Relaxed structures: In0.0625Ga0.9375N/Al0.75Ga0.25N on GaN(0001)

Each layer is strained to the substrate's lattice, and an alloy is one quasirandom cell.

A superlattice of the two layers (Al19Ga27In2N48), relaxed in r2SCAN:
96
Lattice="6.364 0 0 -3.182 5.5114 0 0 0 30.6402" pbc="T T T"
N 1.686 0.862 0.587
N 4.679 0.862 0.585
N 3.182 3.675 0.651
N 0.001 3.781 0.651
In 0 1.824 1.34
Ga 3.183 1.827 1.294
Ga -1.589 4.602 1.309
Ga 1.59 4.602 1.309
N 3.183 1.834 3.28
N -1.59 4.598 3.288
N 1.591 4.599 3.288
N 0.001 1.837 3.459
Ga 3.183 3.674 3.921
Ga 1.609 0.912 3.975
Ga 4.757 0.912 3.975
Ga 0.001 3.695 3.968
N 1.6 0.915 5.929
N 4.765 0.915 5.93
N 0.001 3.684 5.925
N 3.183 3.674 5.887
Ga 0.001 1.839 6.542
Ga 3.182 1.847 6.55
Ga -1.598 4.589 6.547
Ga 1.599 4.589 6.546
N 0 1.838 8.518
N 3.182 1.849 8.501
N -1.601 4.587 8.498
N 1.602 4.587 8.498
Ga 1.604 0.911 9.125
Ga 4.76 0.911 9.125
Ga 0 3.69 9.125
Ga 3.182 3.675 9.16
N 1.683 0.865 11.068
N 4.68 0.865 11.067
N 3.182 3.675 11.135
N 0 3.783 11.067
In -0.001 1.839 11.801
Ga 3.182 1.828 11.761
Ga -1.583 4.598 11.763
Ga 1.582 4.598 11.763
N 3.182 1.834 13.739
N -1.589 4.594 13.742
N 1.588 4.595 13.742
N -0.001 1.837 13.924
Ga 1.611 0.908 14.431
Ga 4.752 0.908 14.433
Ga 0 3.696 14.434
Ga 3.181 3.673 14.384
N 1.603 0.913 16.387
N 4.76 0.912 16.391
N -0.001 3.685 16.395
N 3.181 3.671 16.36
Al 0 1.832 16.92
Al 3.18 1.838 16.949
Al -1.596 4.594 16.94
Al 1.595 4.592 16.943
N 0.001 1.792 18.812
N 3.179 1.838 18.843
N -1.631 4.614 18.821
N 1.629 4.611 18.827
Al 1.589 0.917 19.415
Al 4.774 0.92 19.406
Ga -0.004 3.671 19.406
Al 3.184 3.673 19.412
N 1.59 0.915 21.317
N 4.774 0.957 21.299
N -0.036 3.655 21.348
N 3.218 3.656 21.297
Al 0 1.833 21.894
Al 3.182 1.838 21.881
Al -1.596 4.593 21.903
Ga 1.596 4.592 21.909
N 0 1.876 23.781
N 3.181 1.877 23.771
N -1.593 4.554 23.8
N 1.591 4.554 23.859
Ga 1.592 0.921 24.401
Ga 4.771 0.929 24.411
Al -0.007 3.671 24.406
Al 3.188 3.67 24.4
N -0.003 3.67 26.307
N 3.186 3.669 26.291
N 1.593 0.921 26.356
N 4.772 0.924 26.362
Al 0 1.841 26.907
Al 3.182 1.848 26.9
Al -1.597 4.585 26.88
Al 1.597 4.585 26.873
N 0.001 1.799 28.799
N 3.182 1.848 28.788
N -1.634 4.606 28.763
N 1.635 4.605 28.76
Al 4.758 0.908 29.348
Al 1.607 0.909 29.351
Ga 0.001 3.694 29.362
Al 3.182 3.674 29.376

A superlattice of the two layers (Al18Ga29InN48), relaxed in r2SCAN:
96
Lattice="6.364 0 0 -3.182 5.5114 0 0 0 30.6402" pbc="T T T"
N 3.182 1.835 0.648
N 0 1.833 0.656
N -1.593 4.595 0.658
N 1.592 4.594 0.716
Ga 1.591 0.919 1.306
Ga 4.773 0.928 1.316
Ga -0.007 3.667 1.311
Ga 3.189 3.668 1.309
N 1.59 0.919 3.27
N 4.775 0.923 3.276
N -0.002 3.67 3.273
N 3.185 3.671 3.263
Ga 0.001 1.836 3.918
Ga 3.181 1.84 3.902
Ga -1.594 4.591 3.898
Ga 1.595 4.59 3.892
N 0.001 1.836 5.889
N 3.182 1.846 5.858
N -1.599 4.588 5.855
N 1.599 4.588 5.851
Ga 1.607 0.909 6.491
Ga 4.758 0.908 6.488
Ga 0.001 3.692 6.488
Ga 3.182 3.675 6.515
N 1.685 0.864 8.434
N 4.68 0.863 8.432
N 0 3.783 8.433
N 3.182 3.675 8.497
Ga 3.183 1.828 9.129
Ga -1.583 4.597 9.132
Ga 1.583 4.597 9.133
In 0 1.838 9.165
N 3.183 1.834 11.111
N -1.587 4.594 11.116
N 1.588 4.595 11.116
N 0 1.838 11.289
Ga 1.61 0.91 11.799
Ga 4.755 0.91 11.802
Ga 0 3.694 11.807
Ga 3.182 3.673 11.755
N 3.182 3.671 13.727
N 1.603 0.915 13.754
N 4.761 0.914 13.758
N 0.001 3.685 13.768
Ga 0.002 1.832 14.368
Ga 3.181 1.84 14.397
Ga -1.598 4.594 14.386
Ga 1.598 4.593 14.391
N 0.002 1.793 16.337
N -1.63 4.615 16.344
N 3.18 1.838 16.369
N 1.629 4.612 16.353
Al 1.59 0.918 16.933
Al 4.774 0.922 16.925
Ga -0.003 3.672 16.922
Al 3.185 3.673 16.929
N 1.59 0.916 18.839
N 4.775 0.958 18.821
N 3.219 3.657 18.818
N -0.035 3.656 18.869
Al 0.001 1.834 19.42
Al 3.182 1.84 19.407
Al -1.596 4.593 19.429
Ga 1.597 4.593 19.432
N 0 1.877 21.31
N 3.182 1.88 21.299
N -1.593 4.553 21.329
N 1.592 4.554 21.386
Ga 1.593 0.921 21.929
Ga 4.77 0.928 21.939
Al -0.006 3.673 21.936
Al 3.188 3.671 21.937
N -0.003 3.672 23.841
N 3.184 3.669 23.835
N 1.593 0.921 23.884
N 4.77 0.923 23.893
Al 0.001 1.84 24.432
Al 3.18 1.843 24.441
Al -1.594 4.59 24.422
Al 1.593 4.588 24.419
N 0.003 1.798 26.318
N 3.179 1.839 26.336
N -1.628 4.613 26.311
N 1.626 4.61 26.315
Al 1.591 0.918 26.911
Al 4.773 0.921 26.901
Ga -0.003 3.674 26.913
Al 3.184 3.673 26.909
N 1.591 0.917 28.815
N 4.774 0.959 28.796
N 3.218 3.655 28.801
N -0.035 3.655 28.858
Al 0.001 1.829 29.4
Al 3.182 1.836 29.388
Al -1.596 4.597 29.404
Ga 1.597 4.598 29.41
